Relaxed crystal structures

Ta3Ni2SiC (Fd-3m), relaxed in r2SCAN:
{"group": "Fd-3m", "origin": 2, "cell": {"a": 11.291}, "sites": [["Ta", "48f", 0.4296, 0.125, 0.125], ["Si", "16c", 0, 0, 0], ["Ni", "32e", 0.206, 0.206, 0.206], ["C", "16d", 0.5, 0.5, 0.5]]}

Ta3Ni2AlC (Fd-3m), relaxed in r2SCAN:
{"group": "Fd-3m", "origin": 2, "cell": {"a": 11.451}, "sites": [["Ta", "48f", 0.4376, 0.125, 0.125], ["Al", "16c", 0, 0, 0], ["Ni", "32e", 0.2099, 0.2099, 0.2099], ["C", "16d", 0.5, 0.5, 0.5]]}

Ta3Ni2SiB (Fd-3m), no spin, relaxed in r2SCAN:
{"group": "Fd-3m", "origin": 2, "cell": {"a": 11.398}, "sites": [["Ta", "48f", 0.4199, 0.125, 0.125], ["Si", "16c", 0, 0, 0], ["Ni", "32e", 0.2056, 0.2056, 0.2056], ["B", "16d", 0.5, 0.5, 0.5]]}

Ta3Co2SiC (Fd-3m), relaxed in r2SCAN:
{"group": "Fd-3m", "origin": 2, "cell": {"a": 11.273}, "sites": [["Ta", "48f", 0.4262, 0.125, 0.125], ["Si", "16c", 0, 0, 0], ["Co", "32e", 0.2051, 0.2051, 0.2051], ["C", "16d", 0.5, 0.5, 0.5]]}

Ta3Be2SiC (Fd-3m), no spin, relaxed in r2SCAN:
{"group": "Fd-3m", "origin": 2, "cell": {"a": 11.235}, "sites": [["Ta", "48f", 0.4343, 0.125, 0.125], ["Si", "16c", 0, 0, 0], ["Be", "32e", 0.2066, 0.2066, 0.2066], ["C", "16d", 0.5, 0.5, 0.5]]}

Ta3Mn2SiC (Fd-3m), relaxed in r2SCAN:
{"group": "Fd-3m", "origin": 2, "cell": {"a": 11.427}, "sites": [["Ta", "48f", 0.4302, 0.125, 0.125], ["Si", "16c", 0, 0, 0], ["Mn", "32e", 0.2054, 0.2054, 0.2054], ["C", "16d", 0.5, 0.5, 0.5]]}

Ta3NiSi2C (Fd-3m), no spin, relaxed in r2SCAN:
{"group": "Fd-3m", "origin": 2, "cell": {"a": 11.377}, "sites": [["Ta", "48f", 0.4333, 0.125, 0.125], ["Ni", "16c", 0, 0, 0], ["Si", "32e", 0.2113, 0.2113, 0.2113], ["C", "16d", 0.5, 0.5, 0.5]]}
